Relaxed structures from a DFT study of interstitial H near the interface of amorphous Al2O3 on amorphous In3GaZn2O8

They can include metastable forms and reference structures, such as a clean host or a free molecule. Learned potentials proposed many of the starting structures, and made any amorphous part.

A periodic cell (Al104Ga20HIn60O316Zn40, charge -1), relaxed in HSE06:
541
Lattice="11 11 0 -11 11 0 0 0 26.1985" pbc="T T T"
O -3.459 9.462 0.246
O 7.543 9.463 0.239
O 0.337 10.061 0.201
O 0.337 21.053 0.2
In -2.754 3.518 0.395
In -2.754 14.522 0.397
O -5.469 7.178 0.614
O 5.532 7.183 0.611
In 2.586 3.74 0.663
In 2.586 14.742 0.659
Zn -4.055 11.224 0.814
Zn 6.94 11.227 0.794
Zn -7.387 11.329 0.778
Zn 3.612 11.332 0.776
O -1.75 5.158 1.024
Ga -5.258 5.294 1.047
O -1.746 16.162 1.022
Ga -5.256 16.299 1.043
In 3.464 7.461 1.093
O 1.313 7.705 1.131
In -1.617 9.085 1.089
O -5.002 14.188 1.135
O 5.997 14.19 1.133
In 3.464 18.457 1.098
O 1.312 18.703 1.134
In -1.615 20.081 1.077
O 3.875 5.214 1.411
In 0.106 6.002 1.42
O 3.872 16.214 1.417
In 0.113 16.996 1.426
Zn 0.058 2.396 1.616
Zn 0.058 13.409 1.618
O -1.815 2.25 1.704
O -7.726 9.661 1.747
O 3.274 9.665 1.748
O -1.814 13.259 1.713
Zn -9.663 9.71 1.949
Zn 1.337 9.718 1.942
O -7.693 13.024 1.921
O 3.302 13.029 1.919
O 1.058 3.95 2.273
O 1.055 14.97 2.272
O -1.542 7.475 2.398
O -5.14 11.127 2.428
O 5.865 11.133 2.412
O -1.522 18.478 2.397
O -2.148 10.505 2.568
O 8.866 10.492 2.566
O -10.129 11.777 2.571
O 0.866 11.79 2.577
O -4.465 5.66 2.748
Zn -2.527 5.711 2.726
O -4.456 16.663 2.741
Zn -2.518 16.717 2.726
In -5.632 13.126 2.774
In 5.368 13.124 2.77
O 3.907 7.25 3.143
O -7.087 7.253 3.151
Zn 4.128 5.166 3.42
Zn 4.133 16.163 3.428
Zn -2.121 2.699 3.538
Ga -0.677 11.079 3.502
Ga 10.329 11.069 3.506
Ga -8.647 12.524 3.478
Ga 2.351 12.533 3.482
Zn -2.122 13.703 3.549
O 0.57 6.479 3.592
In -6.739 9.427 3.585
O 0.232 9.422 3.599
In 4.25 9.418 3.594
O 0.583 17.489 3.613
O 0.258 20.427 3.634
O -1.553 4.48 4.024
O -3.835 12.954 3.954
O 7.169 12.951 3.954
O -1.544 15.486 4.027
Ga -0.798 7.709 4.109
In 7.253 10.691 4.14
Ga -0.787 18.723 4.109
O -4.858 8.92 4.183
O 6.144 8.917 4.153
In -3.742 10.694 4.165
O -6.252 14.506 4.175
O 4.747 14.496 4.171
In 0.655 4.414 4.311
Zn 2.311 7.077 4.293
O -7.479 11.326 4.291
O 3.511 11.325 4.287
In 0.665 15.423 4.318
Zn 2.327 18.083 4.31
O -0.953 1.471 4.605
In -4.56 6.895 4.584
In 6.438 6.896 4.571
O -0.965 12.469 4.615
O 2.669 5.247 4.826
O 2.68 16.25 4.845
O 1.778 2.564 4.885
O 1.779 13.579 4.887
O -2.456 7.128 4.991
O -2.453 18.139 4.984
O -8.058 8.687 5.233
O 2.928 8.677 5.22
Zn 1.182 9.476 5.332
Zn 1.187 20.479 5.392
O -2.181 10.164 5.592
O 8.82 10.169 5.567
In -4.689 13.879 5.621
In 6.303 13.878 5.617
O -4.135 4.99 5.677
O -4.127 15.994 5.674
O -0.153 8.075 5.877
O -0.164 19.096 5.89
Zn -6.676 11.501 6.049
O -4.659 11.483 5.991
Zn 4.303 11.5 6.049
O 6.319 11.468 5.964
In -2.029 4.958 6.064
In -2.028 15.961 6.063
In 3.113 3.881 6.233
O -5.845 6.922 6.247
O 5.149 6.934 6.226
O 0.125 4.855 6.281
In 3.111 14.893 6.268
O 0.125 15.859 6.29
Zn 1.164 1.585 6.525
In -1.815 12.027 6.5
In 9.154 12.045 6.471
Zn 1.159 12.602 6.528
O -6.485 13.383 6.602
O 4.514 13.386 6.614
O -2.898 2.935 6.75
O -2.888 13.936 6.749
In -2.114 8.387 6.835
O 1.019 10.67 6.776
In -2.122 19.404 6.816
O -9.843 10.652 6.874
Zn 0.398 6.564 7.088
In -7.1 8.245 7.12
In 3.839 8.196 7.138
Zn 0.373 17.578 7.071
Zn -5.141 5.466 7.308
Zn -5.146 16.487 7.29
O -0.409 2.056 7.466
O -0.408 13.091 7.481
O -1.651 6.387 7.631
O -6.68 10.275 7.599
O 4.286 10.25 7.579
O -1.652 17.416 7.627
O 2.131 2.801 7.758
O 2.136 13.794 7.777
O 1.776 7.765 7.885
O -3.851 8.716 7.923
O 1.785 18.758 7.862
O 4.17 4.701 8.041
O 7.2 8.735 7.974
In -4.547 10.749 7.995
In 6.429 10.73 7.958
Ga 0.859 9.44 8.113
O 4.165 15.719 8.068
Ga 0.949 20.467 8.233
O 8.363 11.522 8.359
O -2.629 11.55 8.405
O -0.876 9.083 8.719
In -6.987 13.536 8.702
In 4.029 13.51 8.723
In -3.231 13.786 8.846
O -0.802 20.151 8.807
O -4.183 4.813 8.912
O -5.04 12.713 8.924
O 5.974 12.685 8.909
In 7.775 13.757 8.857
O -4.2 15.848 8.91
In 0.365 2.985 9.105
In 0.353 14.032 9.112
Zn -2.366 5.569 9.243
O -6.621 8.004 9.207
O 4.446 7.957 9.173
Zn -2.389 16.614 9.235
O -1.569 3.818 9.713
O 1.722 9.779 9.671
O -1.588 14.864 9.704
In -4.447 8.113 9.828
O -9.136 9.631 9.832
In 3.915 10.05 9.816
Zn 2.262 18.508 9.818
In 6.53 8.164 9.875
In -7.004 10.078 9.852
In 4.778 5.272 10.005
O -7.655 12.042 9.994
O 3.318 12.03 10.006
Zn 2.231 7.757 10.109
O 6.033 10.209 10.12
In 9.333 11.053 10.119
In 4.798 16.204 10.051
O -4.895 10.139 10.151
In -1.773 11.12 10.227
O -0.053 1.252 10.276
Ga -0.894 8.071 10.31
O 1.785 3.744 10.39
O -2.523 7.183 10.385
O -0.171 12.36 10.359
O 1.774 14.785 10.398
O -2.518 18.209 10.402
Ga -0.862 19.052 10.353
Zn 1.507 11.485 10.615
O 0.51 17.91 10.627
O 0.487 6.966 10.68
Zn -9.405 11.43 10.672
O -6.405 14.303 10.697
O 4.574 14.269 10.679
O 8.035 12.619 10.842
Zn 6.038 12.308 10.87
Zn -5.078 12.71 10.936
O -3.065 12.715 10.888
O 3.174 6.246 11.02
O -5.015 6.517 11.133
O 3.19 17.332 11.06
O 5.993 6.542 11.176
O -1.199 9.528 11.497
O -1.151 20.515 11.519
O 3.236 9.053 11.614
Ga -8.026 13.835 11.574
Ga 2.977 13.822 11.559
In 1.382 5.324 11.818
In -1.822 2.953 11.897
In -1.781 13.985 11.865
In 1.403 16.338 11.858
O -7.286 9.541 12.02
Zn -3.158 6.422 12.144
Zn -3.164 17.382 12.131
In 4.405 7.434 12.305
In -6.532 7.489 12.296
O -8.889 12.358 12.312
O 2.051 12.378 12.274
O -0.176 3.977 12.419
O -0.19 15.05 12.44
O -3.047 4.559 12.62
O -3.056 15.541 12.639
O -4.803 8.553 12.746
O -5.654 12.232 12.7
O 5.486 12.276 12.677
O 5.984 8.698 12.797
Zn -5.499 10.343 12.815
O 2.902 15.143 12.845
O 2.869 4.134 12.865
Zn 5.261 10.43 13.214
O -0.978 1.406 13.309
Ga -1.075 8.975 13.291
O -1.005 12.45 13.299
Ga -1.11 19.988 13.304
O -2.32 7.605 13.485
O -2.396 18.642 13.457
Ga 0.841 1.468 13.595
In 2.499 9.489 13.624
Ga 0.822 12.454 13.595
O 0.623 8.425 13.738
In -8.556 9.451 13.662
H 3.756 10.801 13.73
O 0.596 19.395 13.743
O 0.847 5.708 13.958
O 0.88 16.686 14.019
O 3.389 18.535 14.014
Al -0.053 4.245 14.137
O 3.367 7.53 14.05
Ga -5.108 13.043 14.227
Ga 5.952 13.098 14.211
Al -0.058 15.237 14.167
Al -3.444 4.256 14.312
O -5.336 14.888 14.264
O 5.705 14.934 14.287
Al -3.495 15.213 14.313
Zn 3.836 4.495 14.384
Zn 3.857 15.484 14.375
O -3.308 13.421 14.504
O 7.75 13.464 14.496
In -3.871 8.528 14.6
In 7.06 8.518 14.579
O -9.643 10.982 14.567
O 1.215 10.959 14.572
O 0.924 2.91 14.738
O -4.657 10.472 14.694
O 0.933 13.902 14.732
O -1.621 9.937 14.811
O 9.443 9.95 14.834
O 6.503 10.515 14.772
Al 0.76 7.117 14.924
O -1.549 4.533 15.037
Al 0.735 18.102 14.956
O -1.557 15.501 15.077
In -1.856 12.084 15.208
In 9.141 12.078 15.22
O -3.706 5.731 15.384
O -3.734 16.696 15.383
O -7.959 9.384 15.735
O -0.793 7.284 15.846
O 2.932 9.327 15.823
O -0.818 18.265 15.848
O 4.033 5.766 15.934
Al -7.375 7.637 15.86
Al 3.578 7.628 15.879
O -5.762 12.577 15.949
O 5.301 12.604 15.943
O 4.042 16.778 15.917
Al -2.014 5.996 15.971
O -5.39 7.689 15.955
O 5.597 7.687 15.964
Al -2.049 16.981 15.981
O 1.88 6.832 16.228
Al 1.735 10.538 16.232
O 1.906 17.881 16.226
O 2.997 3.522 16.299
Al -1.251 8.979 16.295
Al -9.193 10.539 16.271
Al -4.854 11.075 16.311
O 3.016 14.529 16.285
Al -1.254 19.973 16.305
Al -5.235 5.866 16.396
Al 5.747 5.866 16.414
Al 6.198 11.107 16.369
Al 1.206 2.651 16.491
Al 1.22 13.642 16.487
O -2.931 8.478 16.628
O 8.063 8.469 16.617
O -0.622 2.084 16.687
Al 2.368 5.18 16.727
O -0.62 13.076 16.677
Al 2.377 16.194 16.701
O -3.173 11.415 16.8
O 7.883 11.421 16.856
O 2.04 12.139 16.882
O -8.977 12.155 16.904
O 0.275 20.728 16.944
O 0.23 9.759 16.97
Al -6.468 13.878 16.969
Al 4.554 13.885 16.956
O 0.654 15.314 17.048
O 0.643 4.308 17.073
O -5.277 15.191 17.244
O 5.737 15.204 17.238
Al -1.216 3.597 17.413
O -5.513 9.857 17.405
O 5.482 9.867 17.405
Al -1.227 14.595 17.382
O -2.098 5.185 17.548
Al -4.474 8.285 17.494
Al 6.521 8.29 17.49
O -2.11 16.183 17.563
O -2.964 13.911 17.829
O -7.166 7.766 17.87
O 3.832 7.754 17.886
O 8.044 13.922 17.856
O -4.381 6.424 17.974
O -4.389 17.419 17.975
Al -3.733 4.495 18.119
Al -3.744 15.478 18.121
O -8.422 10.28 18.23
Al -6.931 9.419 18.344
Al 4.046 9.422 18.321
O 2.564 10.297 18.297
Al -3.094 12.255 18.346
Al 7.931 12.274 18.386
O 2.535 5.311 18.478
O -6.808 13.048 18.466
O 4.205 13.051 18.451
O 2.535 16.316 18.455
Al 0.815 9.649 18.694
Al -8.469 12.155 18.727
Al 2.548 12.156 18.708
Al 0.821 20.644 18.68
O 1.422 13.58 18.828
O 1.427 2.591 18.861
Al 2.685 17.979 18.949
Al 2.679 6.977 18.964
Al 1.088 4.388 19.101
Al 1.086 15.385 19.074
O -0.802 3.518 19.207
O 1.303 8.022 19.169
O -4.204 8.566 19.25
O 6.8 8.567 19.246
O -4.545 11.642 19.165
O 6.463 11.649 19.163
O -0.802 14.518 19.18
O 1.31 19.025 19.169
O -0.865 9.116 19.306
O -0.86 20.122 19.286
O -1.695 11.929 19.378
O 9.328 11.929 19.411
O 0.029 16.781 19.448
O 0.026 5.78 19.466
Al -0.113 1.881 19.574
O -10.23 11.224 19.585
O 0.721 11.219 19.605
Al -0.125 12.877 19.555
Al -3.805 6.841 19.7
Al -3.809 17.839 19.695
O -3.517 4.782 19.879
Al -0.355 7.468 19.922
O -3.522 15.775 19.878
Al -1.581 16.069 19.939
Al -0.354 18.465 19.91
Al -1.58 5.072 19.962
O -2.094 6.838 20.045
Al -5.939 12.581 19.975
Al 5.064 12.587 19.97
O -2.094 17.838 20.029
O -6.492 9.4 20.139
O 4.508 9.403 20.133
Al -4.64 10.033 20.279
Al 6.352 10.03 20.277
Al -1.522 10.4 20.27
Al 9.472 10.385 20.274
O -7.663 11.917 20.413
O 3.338 11.938 20.41
O 3.409 17.813 20.548
O 3.403 6.813 20.563
O 1.813 4.35 20.93
O -5.09 6.432 20.88
O 5.907 6.432 20.877
O 1.817 15.344 20.907
O -5.109 13.875 20.977
O 5.896 13.879 20.972
O -3.046 10.243 21.055
O 7.951 10.238 21.055
O 0.429 1.922 21.311
Al -6.198 7.809 21.288
Al 4.797 7.814 21.285
O 0.417 12.935 21.297
Al -4.883 15.677 21.325
Al 6.119 15.678 21.325
O -5.446 11.408 21.385
O 5.555 11.411 21.38
Al -7.222 10.52 21.48
Al 3.768 10.53 21.467
Al -10.064 11.208 21.483
Al 0.918 11.219 21.488
O -1.182 4.662 21.64
O 0.131 7.455 21.635
O -8.935 9.849 21.562
O 2.055 9.862 21.564
O -1.185 15.664 21.623
Al 2.921 16.529 21.643
O 0.127 18.456 21.624
Al 2.921 5.534 21.664
O -0.627 10.443 21.77
O 10.391 10.428 21.755
O -4.863 8.834 21.959
O 6.136 8.832 21.96
Al 1.356 3.126 22.107
Al 1.353 14.13 22.094
O 4.337 4.605 22.226
O 4.337 15.607 22.216
Al -4.509 12.717 22.305
Al 6.489 12.72 22.301
Al 1.675 8.184 22.396
Al 1.676 19.175 22.391
Al 0.088 5.78 22.529
Al 0.082 16.779 22.513
O -7.4 8.281 22.586
O 3.595 8.292 22.585
Al -3.471 9.61 22.639
Al 7.525 9.607 22.641
O -2.852 13.322 22.697
O 8.147 13.32 22.696
O -3.843 4.879 22.838
O 1.859 6.333 22.823
O -3.844 15.879 22.836
O 1.857 17.327 22.802
Al -2.198 4.13 22.99
O -8.26 13.435 23.027
O 2.737 13.446 23.022
Al -2.195 15.135 22.982
O 0.614 4.071 23.348
O -7.037 10.936 23.291
O 3.96 10.945 23.282
O 0.607 15.073 23.336
Al -0.597 10.002 23.449
O -9.997 11.425 23.449
O 0.998 11.444 23.448
Al -0.588 20.999 23.44
O -2.068 8.913 23.469
Al -6.875 14.418 23.524
Al 4.123 14.425 23.519
O -2.064 19.914 23.461
O -3.993 11.104 23.557
O 7.006 11.106 23.556
O -5.435 13.402 23.692
O 5.563 13.408 23.687
O -1.23 16.905 23.747
O -1.224 5.905 23.762
O 0.707 8.825 23.865
Al -8.365 11.873 23.889
Al 2.633 11.883 23.883
O 0.709 19.812 23.86
O -6.035 6.442 24.103
O 4.965 6.45 24.101
Al -4.487 5.773 24.243
Al -6.896 7.911 24.214
Al 4.102 7.918 24.211
Al -4.489 16.775 24.24
Al -5.606 10.809 24.337
Al 5.388 10.815 24.329
Al -2.469 12.527 24.258
Al 8.526 12.518 24.254
Al -1.8 7.395 24.414
Al -1.8 18.394 24.405
O -1.674 3.369 24.605
O -1.194 11.33 24.571
O 9.807 11.326 24.563
O -1.673 14.373 24.603
O -3.491 7.127 24.841
O -5.653 9.107 24.809
O 5.346 9.113 24.805
O -3.491 18.131 24.834
Al 0.061 3.826 24.977
Al 0.062 14.83 24.97
O 2.78 8.059 25.347
O -7.005 14.384 25.308
O 3.995 14.392 25.302
O 2.78 19.049 25.349
Al 0.518 0.588 25.353
Al 0.519 11.595 25.352
O -4.419 4.633 25.591
Al 0.978 8.41 25.622
O -8.662 11.611 25.562
O 2.339 11.616 25.558
O -3.554 12.793 25.646
O 7.443 12.792 25.641
Al -5.331 13.571 25.594
Al 5.667 13.579 25.588
O -4.418 15.639 25.593
Al 0.979 19.402 25.621
O -0.784 7.788 25.789
Al -4.497 8.219 25.82
Al 6.501 8.222 25.813
O -5.823 11.756 25.825
O 5.172 11.763 25.817
O -0.783 18.782 25.781
O 0.43 2.303 25.854
O 0.433 13.311 25.856
O 1.012 4.915 25.986
O 1.015 15.919 25.978
